Relaxed structures from a DFT study of interstitial H in amorphous In-Ga-Zn oxide (In:Ga:Zn = 3:2:1)

They can include metastable forms and reference structures, such as a clean host or a free molecule. Learned potentials proposed many of the starting structures, and made any amorphous part.

A periodic cell (Ga24HIn36O102Zn12, charge +1), relaxed in r2SCAN:
175
Lattice="13.0278 0 0 0 13.0278 0 0 0 13.0278" pbc="T T T"
Ga 2.78 5.613 0.142
O 7.606 5.92 0.162
In 6.253 11.051 0.244
In 3.703 0.857 0.331
O 8.935 0.981 0.324
O 8.558 10.194 0.26
O 7.06 2.898 0.357
O 4.467 6.117 0.731
O 9.771 7.932 0.66
O 3.97 3.049 0.856
In 12.785 5.148 0.887
Ga 10.387 9.78 0.86
O 11.039 11.506 0.998
O 5.761 12.94 1.128
Ga 2.808 10.669 1.155
In 7.673 8.296 1.303
O 1.129 9.947 1.31
In 10.507 2.33 1.357
O 1.789 4.814 1.399
Zn 7.562 4.468 1.572
O 0.542 12.697 1.733
In 7.444 1.213 1.81
O 3.541 8.71 1.857
O 11.679 3.875 1.972
Ga 2.68 3.299 2.154
O 9.286 5.552 2.171
O 6.529 10.188 2.172
O 3.206 0.835 2.358
O 1.075 2.449 2.36
O 12.383 6.607 2.383
In 12.664 10.951 2.43
O 8.701 2.859 2.472
Ga 4.943 6.099 2.535
In 10.425 7.313 2.647
O 11.152 9.436 2.627
O 3.845 11.155 2.611
Ga 1.444 0.744 2.873
O 6.179 4.802 2.936
O 5.934 7.66 2.887
Ga 4.96 9.456 2.852
O 11.272 1.379 3.052
O 8.6 8.326 3.202
In 4.885 12.94 3.206
O 8.474 12.866 3.153
Zn 2.703 7.879 3.449
O 6.21 1.575 3.525
In 12.545 2.981 3.673
O 3.553 6.158 3.701
O 3.505 3.276 3.797
Ga 10.16 0.185 3.868
In 9.185 4.321 3.886
Zn 7.599 11.248 3.876
O 11.355 11.8 4.129
O 1.021 10.904 4.236
In 5.571 3.386 4.404
In 12.773 6.343 4.42
Zn 2.926 11.05 4.437
O 0.711 4.494 4.544
In 7.247 7.447 4.522
O 1.182 7.825 4.546
O 4.042 9.248 4.462
O 0.723 0.92 4.598
O 11.073 4.213 4.685
O 5.916 11.787 4.694
O 11.028 7.631 4.792
In 10.659 9.76 4.783
Zn 7.772 1.376 4.955
In 2.682 4.749 5.046
O 3.572 12.875 5.028
O 7.617 3.585 5.206
O 8.692 6.085 5.213
O 8.872 10.687 5.229
O 9.614 1.043 5.407
In 12.881 12.143 5.53
O 6.816 8.867 6.044
In 1.067 9.239 5.979
In 2.173 1.124 6.098
O 4.483 3.991 6.175
O 12.259 10.239 6.224
Ga 5.195 12.857 6.17
O 6.372 1.22 6.291
In 4.8 9.567 6.341
O 6.303 6.23 6.394
Ga 11.431 4.318 6.47
Ga 7.771 4.985 6.505
O 12.321 5.967 6.641
In 10.159 6.96 6.648
O 2.767 10.276 6.615
O 2.491 6.026 6.679
Zn 10.551 1.405 7.024
O 12.089 2.713 7.003
Zn 4.432 5.897 7.096
O 10.112 8.995 7.207
In 8.345 10.212 7.181
O 1.038 12.682 7.175
O 1.868 2.859 7.253
O 9.838 4.842 7.251
O 3.83 0.742 7.427
O 5.145 11.382 7.383
Ga 6.723 7.715 7.63
Ga 0.984 6.336 7.694
Zn 7.196 2.016 7.804
O 4.785 7.88 7.788
O 0.522 8.192 7.75
In 3.892 2.921 7.904
O 8.41 6.964 7.997
Zn 11.787 9.482 8.033
O 7.411 4.075 8.056
In 3.063 11.787 8.061
O 11.227 12.989 8.193
O 9.051 1.807 8.275
Ga 0.287 3.121 8.348
O 7.933 11.869 8.439
O 7.065 9.279 8.655
O 0.661 4.903 8.919
O 4.31 4.874 8.912
O 5.623 2.321 9.05
In 9.325 3.824 9.144
In 0.01 12.707 9.157
O 2.383 7.133 9.327
In 9.463 12.953 9.338
Ga 3.922 8.251 9.387
O 12.493 10.569 9.413
In 6.116 11.045 9.353
O 3.919 10.041 9.542
O 11.344 3.691 9.563
H 2.492 1.179 9.672
O 2.004 12.375 9.727
O 0.297 1.899 9.802
In 6.276 4.348 9.782
Ga 8.616 7.06 9.845
Zn 0.865 8.403 9.768
O 3.045 1.974 9.875
O 12.211 7.499 10.07
Ga 4.79 1.173 10.199
Ga 3.358 5.791 10.219
O 6.926 6.415 10.208
O 4.705 12.417 10.151
In 12.09 5.473 10.439
O 9.728 5.72 10.491
O 7.885 3.224 10.605
O 9.228 8.522 10.79
O 4.424 7.237 10.915
O 9.801 11.467 10.915
O 9.89 1.231 10.96
In 3.011 11.158 11.137
In 1.635 2.973 11.239
O 1.364 9.663 11.248
Ga 12.686 10.514 11.24
In 11.585 2.488 11.261
O 6.895 10.871 11.3
Ga 8.593 10.147 11.394
O 2.696 4.734 11.522
Zn 10.981 7.945 11.548
O 12.718 12.324 11.561
O 5.434 4.745 11.654
O 5.019 1.664 11.916
O 12.972 4.032 11.883
Ga 6.288 6.452 11.969
Ga 8.533 2.385 12.077
O 11.599 6.215 12.495
O 11.896 9.382 12.502
In 10.466 12.725 12.476
O 1.789 1.54 12.644
O 9.97 3.51 12.598
O 2.098 7.277 12.735
Ga 5.377 3.3 12.753
O 6.224 8.157 12.807
O 4.204 10.268 12.78
In 9.627 5.626 12.862
In 4.088 8.155 12.909
Ga 0.528 0.242 12.992
O 11.889 1.291 12.984
Zn 0.77 8.615 13.018
O 2.491 12.134 12.951

A periodic cell (Ga24HIn36O102Zn12, charge +1), relaxed in HSE06:
175
Lattice="13.0278 0 0 0 13.0278 0 0 0 13.0278" pbc="T T T"
Ga 2.775 5.62 0.118
O 7.632 5.741 0.089
O 8.65 10.212 0.248
In 6.144 11.12 0.182
In 3.655 0.878 0.337
O 8.941 0.989 0.365
O 7.034 2.84 0.358
O 4.451 6.101 0.744
O 9.753 7.919 0.667
O 3.929 3.058 0.822
Ga 10.442 9.769 0.828
In 12.77 5.179 0.874
O 11.104 11.497 0.968
Ga 2.824 10.664 1.131
O 5.766 12.963 1.143
In 7.688 8.441 1.293
O 1.138 9.968 1.285
In 10.49 2.348 1.358
O 1.76 4.834 1.364
Zn 7.553 4.437 1.571
O 0.564 12.715 1.727
In 7.45 1.21 1.84
O 3.532 8.704 1.836
O 11.674 3.89 1.93
O 6.436 10.117 1.964
Ga 2.662 3.336 2.13
O 9.266 5.571 2.198
O 3.21 0.835 2.363
O 1.079 2.468 2.382
O 12.343 6.605 2.394
In 12.688 10.967 2.409
O 8.695 2.873 2.488
Ga 4.947 6.11 2.54
In 10.394 7.325 2.643
O 11.183 9.447 2.615
O 3.854 11.158 2.587
Ga 4.953 9.444 2.814
Ga 1.449 0.764 2.878
O 6.157 4.788 2.915
O 5.929 7.661 2.927
O 11.298 1.431 3.049
O 8.602 8.383 3.196
In 4.887 12.939 3.197
O 8.526 12.91 3.204
Zn 2.71 7.885 3.45
O 6.205 1.576 3.545
In 12.536 3.051 3.635
O 3.549 6.166 3.698
O 3.498 3.321 3.756
Ga 10.214 0.255 3.898
In 9.167 4.354 3.892
O 11.366 11.828 4.13
O 1.028 10.886 4.215
Zn 7.722 11.479 4.225
In 5.545 3.398 4.373
In 12.757 6.382 4.417
O 4.061 9.275 4.446
Zn 2.936 11.052 4.415
O 0.695 4.534 4.529
In 7.271 7.5 4.51
O 1.182 7.833 4.548
O 0.76 0.878 4.606
O 11.049 4.218 4.679
In 10.696 9.773 4.737
O 5.921 11.795 4.689
O 10.991 7.651 4.791
Zn 7.799 1.492 4.999
In 2.669 4.759 5.02
O 3.595 12.871 5.026
O 7.594 3.612 5.196
O 8.657 6.107 5.224
O 9.643 1.089 5.429
O 8.966 10.658 5.392
In 12.911 12.11 5.511
In 1.083 9.233 5.981
In 2.173 1.086 6.114
O 6.822 8.863 6.053
O 4.457 3.952 6.151
O 12.264 10.21 6.198
Ga 5.196 12.858 6.179
O 6.424 1.164 6.329
In 4.81 9.569 6.326
O 6.266 6.214 6.412
Ga 11.424 4.336 6.459
Ga 7.74 5.003 6.516
O 12.308 5.987 6.612
In 10.142 6.955 6.65
O 2.773 10.274 6.599
O 2.473 5.995 6.67
O 12.084 2.744 7.01
Zn 10.562 1.423 7.068
Zn 4.408 5.879 7.094
O 9.837 4.857 7.248
O 1.028 12.653 7.168
O 1.875 2.817 7.257
In 8.43 10.125 7.318
O 3.831 0.724 7.425
O 10.151 8.913 7.356
O 5.149 11.37 7.379
Ga 6.689 7.7 7.613
Ga 0.968 6.326 7.677
O 0.552 8.188 7.749
Zn 7.19 1.999 7.85
O 4.763 7.895 7.766
In 3.889 2.91 7.895
O 8.369 6.955 7.985
Zn 11.855 9.443 8.044
O 7.413 4.063 8.056
In 3.075 11.76 8.055
O 11.235 13.022 8.245
O 9.046 1.798 8.309
Ga 0.3 3.111 8.335
O 7.977 11.807 8.505
O 7.032 9.249 8.674
O 0.615 4.899 8.884
O 4.312 4.855 8.904
O 5.599 2.31 9.059
In 9.309 3.832 9.147
In 0.021 12.704 9.16
O 2.401 7.112 9.317
Ga 3.924 8.248 9.379
O 12.482 10.596 9.414
In 6.122 11.033 9.354
In 9.476 12.957 9.366
O 3.895 10.039 9.529
O 11.304 3.675 9.588
H 2.475 1.182 9.664
O 2.018 12.369 9.701
O 0.294 1.911 9.799
In 6.271 4.331 9.778
Ga 8.598 7.059 9.83
Zn 0.897 8.352 9.796
O 3.03 1.967 9.876
O 12.24 7.464 10.067
Ga 4.762 1.157 10.201
Ga 3.385 5.784 10.22
O 6.931 6.372 10.212
O 4.729 12.4 10.156
In 12.07 5.451 10.426
O 9.737 5.741 10.464
O 7.877 3.221 10.606
O 9.215 8.528 10.769
O 4.43 7.238 10.895
O 9.805 11.483 10.936
O 9.858 1.227 10.996
In 2.992 11.152 11.12
In 1.613 2.972 11.239
O 1.349 9.672 11.232
Ga 12.676 10.527 11.232
In 11.556 2.486 11.268
O 6.896 10.85 11.312
Ga 8.608 10.153 11.404
O 2.667 4.738 11.501
Zn 10.977 7.936 11.496
O 5.404 4.714 11.641
O 12.737 12.33 11.556
O 4.979 1.637 11.92
O 12.951 4.027 11.866
Ga 6.33 6.379 11.976
Ga 8.519 2.389 12.09
O 11.587 6.209 12.485
O 11.892 9.365 12.47
In 10.43 12.726 12.507
O 1.752 1.538 12.637
O 9.955 3.508 12.607
Ga 5.366 3.27 12.744
O 2.129 7.291 12.712
O 4.181 10.227 12.731
O 6.265 8.05 12.819
In 9.637 5.628 12.869
In 4.138 8.125 12.907
O 2.545 12.134 12.936
Ga 0.479 0.262 12.996
O 11.855 1.29 12.982
Zn 0.805 8.636 12.992

A periodic cell (Ga24HIn36O102Zn12, charge -1), relaxed in r2SCAN:
175
Lattice="13.0278 0 0 0 13.0278 0 0 0 13.0278" pbc="T T T"
Zn 0.754 8.658 0.003
Ga 2.687 5.648 0.143
O 7.697 5.867 0.072
O 8.511 10.254 0.289
In 6.287 11.073 0.262
In 3.646 0.889 0.351
O 8.983 0.863 0.377
O 7.021 2.909 0.388
O 4.4 6.108 0.729
O 9.793 8.048 0.706
In 12.603 5.093 0.786
O 3.88 3.104 0.865
Ga 10.409 9.813 0.936
O 11.041 11.519 1.076
O 5.765 12.927 1.143
Ga 2.813 10.676 1.166
In 10.441 2.25 1.323
In 7.707 8.34 1.314
O 1.649 4.87 1.382
O 1.151 9.939 1.362
Zn 7.61 4.501 1.567
O 0.568 12.681 1.745
In 7.427 1.241 1.767
O 3.549 8.669 1.887
O 11.529 3.87 1.955
Ga 2.579 3.394 2.138
O 6.508 10.185 2.202
O 1.03 2.439 2.302
O 12.303 6.58 2.3
O 3.202 0.782 2.369
O 8.692 2.856 2.49
Ga 4.902 6.082 2.528
In 12.696 10.958 2.484
O 8.886 5.732 2.564
In 10.345 7.248 2.609
O 3.835 11.121 2.639
O 11.229 9.423 2.681
O 6.065 4.717 2.841
Ga 1.443 0.759 2.877
O 5.939 7.624 2.885
Ga 4.952 9.427 2.872
O 11.275 1.345 3.024
O 8.628 8.508 3.231
In 4.896 12.89 3.194
O 8.427 12.899 3.251
O 6.17 1.543 3.507
Zn 2.7 7.852 3.482
In 12.495 2.985 3.604
O 3.498 6.103 3.692
O 3.392 3.225 3.793
Ga 10.159 0.197 3.891
Zn 7.608 11.199 3.91
In 9.139 4.258 3.979
O 11.349 11.815 4.179
In 5.479 3.351 4.325
In 12.764 6.376 4.339
O 1.013 10.929 4.285
In 7.319 7.444 4.445
O 0.682 4.506 4.456
O 1.137 7.884 4.526
O 4.017 9.216 4.478
Zn 2.912 11.058 4.457
O 0.727 0.926 4.594
O 11.07 4.2 4.668
O 5.901 11.721 4.715
O 10.964 7.576 4.774
In 10.662 9.727 4.757
Zn 7.755 1.303 4.888
O 3.592 12.874 5.021
In 2.632 4.685 5.09
O 7.489 3.575 5.181
O 8.602 6.06 5.328
O 8.914 10.702 5.276
O 9.63 1.141 5.39
In 12.861 12.154 5.588
O 6.817 8.883 5.986
In 1.088 9.245 6.028
In 2.202 1.153 6.066
O 4.47 3.959 6.157
O 12.253 10.202 6.23
Ga 5.201 12.857 6.169
O 6.451 1.136 6.296
O 6.152 6.269 6.318
In 4.808 9.631 6.319
Ga 11.572 4.34 6.417
Ga 7.508 4.987 6.434
O 12.442 5.99 6.548
O 2.481 6.071 6.635
In 10.107 6.921 6.642
O 2.771 10.329 6.639
Zn 10.564 1.421 7.023
O 12.123 2.707 6.993
O 1.89 2.941 7.13
Zn 4.368 5.943 7.089
O 10.026 4.883 7.229
In 8.366 10.18 7.199
O 1.053 12.743 7.176
O 10.114 8.926 7.283
O 3.858 0.788 7.394
O 5.154 11.404 7.404
Ga 6.661 7.749 7.543
Ga 0.984 6.337 7.663
Zn 7.214 1.961 7.817
O 4.761 7.944 7.765
O 0.541 8.188 7.82
In 3.907 2.963 7.949
O 8.299 6.965 7.918
O 7.446 4.077 7.999
Zn 11.801 9.455 8.049
In 3.099 11.88 8.108
O 11.239 12.947 8.106
O 9.071 1.807 8.301
Ga 0.36 3.085 8.308
O 7.949 11.844 8.437
O 7.059 9.267 8.647
O 0.662 4.894 8.862
O 4.424 4.968 8.883
In 9.404 3.869 8.973
O 5.732 2.325 9.089
In 0.011 12.716 9.152
In 9.497 12.892 9.32
O 2.473 7.116 9.354
Ga 3.983 8.254 9.419
O 12.4 10.597 9.413
In 6.107 11.078 9.372
O 11.358 3.675 9.61
O 4.024 10.032 9.622
O 0.305 1.863 9.748
Ga 8.568 7.2 9.729
O 1.918 12.159 9.727
O 3.171 2.322 9.814
In 6.352 4.34 9.78
Zn 0.95 8.308 9.86
O 9.797 5.842 10.094
O 4.632 12.487 10.077
Ga 4.665 1.271 10.203
Ga 3.474 5.769 10.26
O 6.985 6.41 10.251
O 12.313 7.491 10.317
In 12.144 5.459 10.398
O 8.15 3.641 10.716
O 9.212 8.509 10.84
O 10.062 1.101 10.893
O 9.806 11.414 10.926
O 4.497 7.246 10.954
H 7.421 1.034 11.146
In 1.725 2.937 11.144
Ga 12.663 10.46 11.212
In 3.023 11.145 11.155
In 11.65 2.438 11.262
O 1.363 9.658 11.265
O 6.861 10.813 11.3
Ga 8.582 10.14 11.426
O 2.651 4.799 11.525
O 5.427 4.729 11.636
O 12.703 12.266 11.598
Ga 8.458 2.031 11.824
O 0.005 4.016 11.849
Zn 10.893 7.823 11.773
O 4.929 1.675 11.956
In 9.285 5.117 12.04
Ga 6.29 6.441 11.983
O 11.236 5.955 12.413
O 9.94 3.213 12.503
O 11.89 9.369 12.533
In 10.524 12.671 12.474
O 1.767 1.525 12.597
O 2.088 7.336 12.732
Ga 5.343 3.305 12.794
O 4.218 10.264 12.819
O 6.238 8.109 12.876
In 4.095 8.151 12.937
Ga 0.535 0.216 12.994
O 11.93 1.259 13.006
O 2.489 12.123 12.962

A periodic cell (Ga24HIn36O102Zn12, charge -1), relaxed in HSE06:
175
Lattice="13.0278 0 0 0 13.0278 0 0 0 13.0278" pbc="T T T"
Ga 2.681 5.66 0.121
O 7.732 5.775 0.051
In 6.22 11.124 0.208
In 3.6 0.908 0.348
O 8.579 10.284 0.271
O 8.99 0.866 0.415
O 7 2.881 0.41
O 4.381 6.103 0.742
O 9.785 8.056 0.715
O 3.842 3.112 0.825
In 12.584 5.122 0.768
Ga 10.44 9.81 0.909
O 11.094 11.511 1.047
Ga 2.83 10.675 1.14
O 5.79 12.942 1.159
In 10.433 2.262 1.325
O 1.619 4.889 1.344
In 7.712 8.463 1.297
O 1.159 9.963 1.335
Zn 7.603 4.501 1.578
O 0.586 12.699 1.74
In 7.433 1.25 1.79
O 11.522 3.885 1.913
O 3.534 8.673 1.863
O 6.427 10.113 2.011
Ga 2.562 3.426 2.105
O 1.032 2.458 2.322
O 12.255 6.571 2.318
O 3.21 0.79 2.366
O 8.696 2.876 2.504
Ga 4.898 6.096 2.535
In 12.716 10.973 2.46
O 8.845 5.767 2.62
In 10.311 7.26 2.602
O 3.843 11.131 2.612
O 11.254 9.444 2.674
O 6.042 4.716 2.834
Ga 4.945 9.418 2.836
Ga 1.452 0.779 2.879
O 5.92 7.628 2.929
O 11.301 1.398 3.027
O 8.63 8.555 3.216
In 4.903 12.892 3.177
O 8.476 12.953 3.307
O 6.165 1.548 3.523
Zn 2.697 7.868 3.476
In 12.487 3.058 3.564
O 3.388 3.277 3.744
O 3.486 6.12 3.686
Ga 10.209 0.269 3.925
In 9.123 4.283 3.993
Zn 7.719 11.408 4.224
O 11.354 11.846 4.185
In 5.452 3.358 4.298
In 12.74 6.41 4.342
O 1.019 10.905 4.264
In 7.353 7.471 4.414
Zn 2.922 11.061 4.431
O 0.667 4.542 4.45
O 1.136 7.883 4.535
O 4.024 9.251 4.458
O 0.773 0.879 4.6
O 11.05 4.213 4.662
In 10.695 9.739 4.719
O 5.91 11.728 4.696
O 10.925 7.595 4.783
Zn 7.777 1.414 4.922
O 3.617 12.87 5.014
In 2.625 4.702 5.055
O 7.469 3.583 5.172
O 9.659 1.196 5.414
O 8.562 6.072 5.353
O 8.996 10.659 5.424
In 12.891 12.122 5.562
O 6.815 8.858 5.979
In 1.098 9.24 6.027
In 2.205 1.112 6.085
O 4.435 3.91 6.136
O 12.254 10.177 6.209
Ga 5.205 12.851 6.169
O 6.502 1.073 6.328
In 4.814 9.615 6.303
Ga 11.564 4.354 6.406
Ga 7.47 4.985 6.442
O 6.109 6.237 6.355
O 12.426 6.004 6.524
O 2.461 6.031 6.632
O 2.775 10.319 6.63
In 10.08 6.918 6.652
O 12.115 2.736 7.003
Zn 10.577 1.431 7.064
O 1.892 2.888 7.144
Zn 4.335 5.922 7.109
O 10.028 4.892 7.234
O 1.04 12.712 7.166
In 8.437 10.098 7.323
O 3.861 0.759 7.393
O 10.141 8.847 7.435
O 5.161 11.382 7.387
Ga 6.633 7.728 7.52
Ga 0.96 6.325 7.639
O 4.74 7.953 7.75
O 0.565 8.18 7.808
Zn 7.206 1.941 7.852
O 8.265 6.961 7.921
In 3.897 2.946 7.95
O 7.443 4.063 7.999
Zn 11.858 9.418 8.06
In 3.119 11.845 8.102
O 11.244 12.971 8.156
O 9.065 1.795 8.328
Ga 0.372 3.072 8.296
O 7.986 11.783 8.497
O 7.025 9.239 8.653
O 0.624 4.888 8.831
O 4.422 4.943 8.89
In 9.393 3.866 8.963
O 5.713 2.32 9.096
In 0.026 12.711 9.147
O 2.488 7.107 9.349
In 9.509 12.891 9.342
Ga 3.989 8.253 9.415
O 12.403 10.614 9.408
In 6.107 11.062 9.37
O 11.317 3.673 9.643
O 4.015 10.031 9.612
O 0.296 1.872 9.745
Ga 8.549 7.196 9.725
O 1.935 12.157 9.701
O 3.161 2.312 9.817
In 6.352 4.326 9.783
Zn 0.969 8.27 9.877
O 9.788 5.849 10.084
O 4.65 12.475 10.067
Ga 4.65 1.257 10.205
Ga 3.49 5.771 10.262
O 6.992 6.374 10.267
O 12.327 7.459 10.3
In 12.142 5.439 10.386
O 8.149 3.62 10.701
O 9.196 8.514 10.825
O 10.046 1.095 10.92
O 4.503 7.247 10.938
O 9.822 11.421 10.937
In 1.716 2.938 11.14
In 3.007 11.139 11.138
H 7.406 1.022 11.192
O 1.351 9.668 11.244
Ga 12.654 10.474 11.202
In 11.638 2.431 11.264
O 6.867 10.805 11.302
Ga 8.597 10.15 11.427
O 2.642 4.802 11.509
O 5.428 4.704 11.64
O 12.713 12.274 11.594
Zn 10.892 7.82 11.729
Ga 8.458 2.028 11.837
O 13.024 4.01 11.832
O 4.904 1.649 11.961
In 9.302 5.092 12.001
Ga 6.33 6.384 12.005
O 11.236 5.955 12.392
O 9.929 3.204 12.506
O 11.889 9.359 12.504
In 10.503 12.674 12.493
O 1.735 1.526 12.587
O 2.112 7.351 12.707
Ga 5.338 3.276 12.793
O 4.198 10.239 12.773
O 6.262 8.03 12.885
In 4.133 8.133 12.932
O 2.525 12.128 12.944
Ga 0.503 0.228 12.995
O 11.906 1.259 13.005
Zn 0.781 8.68 13.005

A periodic cell (Ga24HIn36O102Zn12, charge +1), relaxed in r2SCAN:
175
Lattice="13.0278 0 0 0 13.0278 0 0 0 13.0278" pbc="T T T"
Ga 2.774 5.604 0.15
O 7.622 5.909 0.174
O 8.548 10.189 0.245
In 3.689 0.853 0.333
O 8.928 0.978 0.311
In 6.291 11.05 0.264
O 7.057 2.897 0.362
O 9.784 7.929 0.647
O 4.461 6.101 0.752
Ga 10.387 9.775 0.85
O 3.956 3.039 0.853
In 12.8 5.129 0.883
O 11.04 11.499 0.976
O 5.778 12.925 1.146
Ga 2.822 10.647 1.173
In 7.678 8.267 1.3
O 1.132 9.947 1.306
In 10.5 2.325 1.36
O 1.793 4.818 1.425
Zn 7.558 4.457 1.58
O 0.547 12.693 1.724
In 7.444 1.206 1.809
O 3.539 8.7 1.867
O 11.686 3.863 1.964
Ga 2.681 3.297 2.167
O 9.291 5.544 2.174
O 6.54 10.164 2.185
O 3.207 0.813 2.36
O 1.08 2.437 2.369
O 12.385 6.594 2.381
In 12.666 10.949 2.424
O 8.703 2.849 2.48
Ga 4.94 6.072 2.556
In 10.432 7.305 2.643
O 11.153 9.434 2.616
O 3.858 11.14 2.622
Ga 1.446 0.731 2.879
O 5.931 7.639 2.894
Ga 4.966 9.438 2.857
O 11.277 1.369 3.049
O 6.178 4.777 2.954
O 8.487 12.829 3.11
O 8.604 8.309 3.192
In 4.894 12.931 3.207
O 6.217 1.57 3.531
Zn 2.718 7.849 3.466
In 12.54 2.978 3.672
O 3.555 6.127 3.73
Ga 10.154 0.172 3.849
O 3.504 3.253 3.811
In 9.174 4.32 3.893
Zn 7.604 11.236 3.868
O 11.359 11.795 4.126
O 1.024 10.904 4.233
In 5.561 3.369 4.443
In 12.777 6.339 4.42
Zn 2.929 11.041 4.436
O 0.706 4.486 4.544
In 7.249 7.446 4.524
O 1.177 7.829 4.537
O 4.045 9.229 4.466
O 0.728 0.896 4.609
O 11.066 4.214 4.682
O 5.925 11.78 4.698
O 11.029 7.634 4.792
In 10.666 9.759 4.774
Zn 7.759 1.384 4.953
O 3.577 12.866 5.026
In 2.673 4.708 5.082
O 7.613 3.59 5.22
O 8.689 6.09 5.22
O 8.875 10.672 5.226
O 9.59 1.038 5.375
In 12.885 12.134 5.535
O 6.825 8.861 6.048
In 1.072 9.23 5.979
In 2.184 1.11 6.103
O 4.458 3.953 6.218
O 12.265 10.234 6.221
Ga 5.199 12.855 6.169
O 6.358 1.229 6.283
In 4.811 9.565 6.334
O 6.293 6.231 6.403
Ga 11.425 4.325 6.467
Ga 7.768 4.995 6.515
O 12.325 5.97 6.639
O 2.77 10.28 6.607
O 2.49 6.033 6.678
In 10.16 6.969 6.653
Zn 10.509 1.418 6.993
O 12.056 2.705 6.992
Zn 4.432 5.879 7.102
O 1.834 2.864 7.2
O 10.121 8.999 7.232
In 8.35 10.206 7.181
O 1.044 12.657 7.215
O 9.839 4.858 7.255
O 3.821 0.708 7.434
O 5.162 11.374 7.378
Ga 6.714 7.719 7.641
Ga 0.988 6.332 7.702
Zn 7.169 2.028 7.807
O 4.777 7.896 7.786
O 0.522 8.196 7.756
In 3.82 2.917 7.991
O 8.403 6.976 8.002
Zn 11.805 9.491 8.035
O 7.415 4.087 8.065
In 3.086 11.78 8.053
O 11.157 12.946 8.108
O 9.033 1.821 8.263
Ga 0.274 3.097 8.325
O 7.92 11.885 8.414
O 7.049 9.298 8.659
O 0.661 4.877 8.904
O 4.317 4.905 8.921
O 5.633 2.307 9.056
In 9.321 3.833 9.147
In 12.938 12.743 9.121
O 2.368 7.12 9.323
In 6.129 11.092 9.341
In 9.433 12.974 9.323
Ga 3.891 8.259 9.368
O 12.53 10.608 9.401
O 3.811 10.063 9.492
O 11.335 3.7 9.564
O 0.227 1.844 9.758
O 3.049 2.042 9.849
In 6.26 4.329 9.782
Zn 0.875 8.396 9.78
O 1.983 12.458 9.782
H 2.29 0.375 9.861
Ga 8.612 7.056 9.85
O 12.227 7.492 10.079
O 4.643 12.425 10.117
Ga 4.692 1.215 10.203
Ga 3.367 5.801 10.239
O 6.925 6.403 10.213
In 12.123 5.459 10.441
O 9.734 5.734 10.508
O 7.891 3.241 10.614
O 9.229 8.526 10.783
O 9.896 1.23 10.945
O 4.411 7.276 10.903
O 9.781 11.473 10.892
In 1.691 2.934 11.158
O 1.384 9.69 11.235
Ga 12.703 10.528 11.238
In 3.084 11.115 11.186
In 11.594 2.488 11.255
O 6.881 10.88 11.292
Ga 8.582 10.146 11.376
O 2.681 4.753 11.531
Zn 10.981 7.931 11.545
O 12.707 12.337 11.551
O 5.43 4.74 11.664
O 13.017 3.993 11.85
O 5.043 1.621 11.935
Ga 6.312 6.428 11.974
Ga 8.53 2.387 12.077
O 11.62 6.19 12.494
O 11.91 9.378 12.481
In 10.449 12.722 12.46
O 1.78 1.515 12.611
O 9.975 3.501 12.599
O 2.1 7.279 12.747
Ga 5.37 3.278 12.75
O 6.235 8.129 12.807
O 4.247 10.239 12.804
In 9.64 5.611 12.856
In 4.103 8.127 12.927
Ga 0.492 0.266 12.996
O 11.867 1.288 12.988
Zn 0.771 8.613 13.018
O 2.526 12.106 12.953
